Relaxed structures from a DFT study of these cases:
- the reaction Ni* + 2 Cl* → Ni vacancy + NiCl2(g) at a top Ni atom (originally bonded to 5 Cl) on NiCl2(10-14)
- the reaction Ni(py)* + 2 Cl* → Ni vacancy + NiCl2(py)(g) (py = pyridine) at a top Ni atom (originally bonded to 5 Cl) on NiCl2(10-14)
- the reaction Ni* + pyridine(g) → Ni(py)* (py = pyridine) at a top Ni atom (originally bonded to 5 Cl) on NiCl2(10-14)
- the reaction Ni* + 2 Cl* + pyridine(g) → Ni vacancy + NiCl2(py)(g) (py = pyridine) at a top Ni atom (originally bonded to 5 Cl) on NiCl2(10-14)
- the etch reaction NiCl2(s) + pyridine(g) → NiCl2(py)(g) (py = pyridine) of bulk NiCl2 (R-3m)
- a top Ni atom (originally bonded to 5 Cl) carrying 1 py (py = pyridine) on NiCl2(10-14)

They can include metastable forms and reference structures, such as a clean host or a free molecule. Learned potentials proposed many of the starting structures, and made any amorphous part.

A slab (C5Cl48H5NNi24, net moment 48 μB), relaxed in r2SCAN+rVV10 with the first 18 atoms held:
83
Lattice="12.4831 0 0 -4.6805 11.5724 0 0 0 27.5" pbc="T T F"
Cl 9.55 1.821 6
Cl 6.689 3.749 6
Cl 3.828 5.678 6
Cl 0.968 7.607 6
Cl -1.893 9.536 6
Cl 7.73 11.464 6
Cl 4.924 1.132 6.312
Cl 2.064 3.06 6.312
Cl -0.797 4.989 6.312
Cl 8.825 6.918 6.312
Cl 5.965 8.847 6.312
Cl 3.104 10.775 6.312
Ni 7.295 1.563 6.384
Ni 4.435 3.492 6.384
Ni 1.574 5.42 6.384
Ni -1.287 7.349 6.384
Ni 8.336 9.278 6.384
Ni 5.475 11.207 6.384
Cl 2.519 0.641 8.75
Ni 4.868 1.046 8.717
Cl 7.226 1.459 8.703
Ni 1.999 2.969 8.719
Cl 4.361 3.384 8.7
Ni -0.858 4.898 8.726
Cl 1.501 5.311 8.701
Cl 6.412 6.433 8.749
Ni 8.766 6.824 8.717
Cl -1.359 7.24 8.702
Ni 5.907 8.763 8.716
Cl 8.264 9.17 8.7
Ni 3.049 10.693 8.718
Cl 5.405 11.104 8.703
Cl -0.353 2.572 8.767
Cl 9.279 4.494 8.768
Cl 3.555 8.362 8.753
Cl 0.698 10.288 8.755
Ni 2.477 0.576 11.137
Cl 4.824 0.977 11.108
Cl 1.968 2.902 11.103
Cl -0.895 4.841 11.119
Ni 6.369 6.37 11.136
Cl 8.715 6.771 11.1
Ni 3.512 8.301 11.14
Cl 5.859 8.696 11.107
Ni 0.658 10.226 11.14
Cl 3.003 10.624 11.11
Cl 0.128 0.16 11.157
Ni -0.397 2.505 11.163
Cl 6.863 4.037 11.157
Ni 9.234 4.43 11.163
Cl 4.004 5.96 11.167
Cl 1.155 7.882 11.171
Cl -1.697 9.803 11.167
Cl 9.747 2.113 11.284
Ni 0.06 0.049 13.467
Ni 6.789 3.932 13.467
Ni 3.939 5.857 13.481
Ni 1.088 7.784 13.485
Ni -1.768 9.701 13.481
Cl 2.435 0.478 13.554
Cl -0.354 2.416 13.552
Cl 9.137 4.438 13.551
Cl 6.294 6.296 13.554
Cl 3.451 8.216 13.561
Cl 0.603 10.136 13.56
Cl 7.366 1.75 13.822
Ni 9.711 2.057 13.756
Cl 5.625 11.336 13.82
Cl 4.532 3.675 13.879
Cl 1.685 5.6 13.901
Cl -1.159 7.516 13.901
Cl 8.47 9.432 13.878
H -1.488 3.968 15.641
N 9.849 2.257 15.771
H 8.717 0.565 16.072
C 10.531 3.268 16.325
C 9.254 1.362 16.57
C 10.644 3.419 17.697
C 9.32 1.447 17.95
H -1.275 4.251 18.096
C 10.027 2.493 18.525
H 8.822 0.7 18.554
H 10.096 2.585 19.602

A slab (C5Cl48H5NNi24, net moment 48 μB), relaxed in r2SCAN+rVV10 with the first 18 atoms held:
83
Lattice="12.4831 0 0 -4.6805 11.5724 0 0 0 27.5" pbc="T T F"
Cl 9.55 1.821 6
Cl 6.689 3.749 6
Cl 3.828 5.678 6
Cl 0.968 7.607 6
Cl -1.893 9.536 6
Cl 7.73 11.464 6
Cl 4.924 1.132 6.312
Cl 2.064 3.06 6.312
Cl -0.797 4.989 6.312
Cl 8.825 6.918 6.312
Cl 5.965 8.847 6.312
Cl 3.104 10.775 6.312
Ni 7.295 1.563 6.384
Ni 4.435 3.492 6.384
Ni 1.574 5.42 6.384
Ni -1.287 7.349 6.384
Ni 8.336 9.278 6.384
Ni 5.475 11.207 6.384
Ni 4.867 1.046 8.718
Cl 7.224 1.457 8.702
Ni 1.999 2.969 8.719
Cl 4.361 3.384 8.7
Ni -0.858 4.898 8.729
Cl 1.5 5.311 8.701
Ni 8.765 6.823 8.72
Cl -1.362 7.238 8.701
Ni 5.905 8.762 8.717
Cl 8.264 9.167 8.699
Ni 3.048 10.692 8.721
Cl 5.403 11.103 8.702
Cl 2.52 0.641 8.751
Cl -0.353 2.572 8.768
Cl 9.279 4.496 8.769
Cl 6.414 6.432 8.75
Cl 3.554 8.361 8.755
Cl 0.698 10.288 8.755
Ni 2.476 0.577 11.137
Cl 4.824 0.975 11.111
Cl 1.968 2.902 11.104
Cl -0.897 4.842 11.126
Ni 6.368 6.371 11.138
Cl 8.716 6.769 11.106
Ni 3.511 8.3 11.14
Cl 5.859 8.695 11.109
Ni 0.657 10.225 11.141
Cl 3.002 10.624 11.114
Cl 0.129 0.16 11.158
Ni -0.397 2.506 11.164
Cl 6.863 4.038 11.158
Ni 9.234 4.429 11.166
Cl 4.004 5.959 11.168
Cl 1.151 7.883 11.172
Cl -1.699 9.804 11.168
Cl 9.746 2.114 11.283
Ni 0.055 0.047 13.465
Ni 6.786 3.932 13.468
Ni 3.935 5.856 13.481
Ni 1.085 7.781 13.484
Ni -1.771 9.701 13.483
Cl 2.433 0.476 13.555
Cl -0.357 2.414 13.555
Cl 9.134 4.434 13.557
Cl 6.293 6.295 13.556
Cl 3.448 8.216 13.562
Cl 0.598 10.135 13.563
Cl 7.362 1.75 13.813
Ni 9.707 2.052 13.754
Cl 5.617 11.332 13.813
Cl 4.53 3.673 13.88
Cl 1.681 5.598 13.904
Cl -1.164 7.516 13.9
Cl 8.468 9.43 13.877
H -1.496 3.948 15.659
N 9.833 2.241 15.77
H 8.69 0.554 16.053
C 10.514 3.248 16.335
C 9.226 1.346 16.56
C 10.613 3.392 17.709
C 9.28 1.424 17.941
H -1.307 4.221 18.117
H 8.773 0.677 18.537
C 9.985 2.465 18.527
H 10.045 2.552 19.605
